Relaxed structures from a DFT study of the aqueous oxidation of the Si-Si bond of Si(OH)3-SiH3 (a cluster model of silicon) by Cl2; 3 further explicit waters, one-step oxidation

They can include metastable forms and fragments. Learned potentials proposed many of the starting structures.

The reactants' complex (2 Cl, 12 H, 6 O and 2 Si atoms, singlet), relaxed in B3LYP-D4 in a continuum of water:
22
pbc="F F F"
O -0.052 -1.765 0.655
Si -0.783 -0.267 0.622
O -1.212 -0.033 -0.94
O 0.294 0.864 1.154
Si -2.692 -0.18 1.973
Cl -0.755 3.134 1.611
Cl -1.63 4.964 1.988
O 1.447 -2.572 -1.574
O 1.003 -0.077 -2.524
O 2.207 1.47 -0.592
H 0.357 -2.06 1.484
H -0.491 -0.011 -1.621
H 1.061 1.104 0.553
H -3.514 1.015 1.653
H -2.299 -0.122 3.406
H -3.516 -1.398 1.756
H 1.899 0.958 -1.379
H 0.96 -2.376 -0.742
H 2.357 -2.754 -1.296
H 1.261 -1.016 -2.33
H 1.022 0.025 -3.488
H 3.074 1.097 -0.37

The products' complex (2 Cl, 12 H, 6 O and 2 Si atoms, singlet), relaxed in B3LYP-D4 in a continuum of water:
22
pbc="F F F"
O -0.259 -2.375 0.086
Si 0.473 -1.261 -0.808
O 1.191 -0.19 0.168
O -0.589 -0.475 -1.768
Si -0.244 -3.58 1.222
Cl 2.51 2.278 -0.944
Cl 1.872 -2.199 -2.011
O -1.768 2.013 -1.382
O -0.127 3.043 0.257
O -0.208 1.26 2.091
H 0.296 1.451 2.898
H 1.684 0.592 -0.218
H -1.034 -0.945 -2.493
H 0.72 -4.626 0.809
H 0.153 -3.009 2.529
H -1.611 -4.137 1.295
H -0.815 2.677 -0.432
H -1.378 1.128 -1.567
H 0.785 2.881 -0.154
H -0.178 2.405 1.065
H -1.798 2.469 -2.238
H 0.324 0.599 1.594
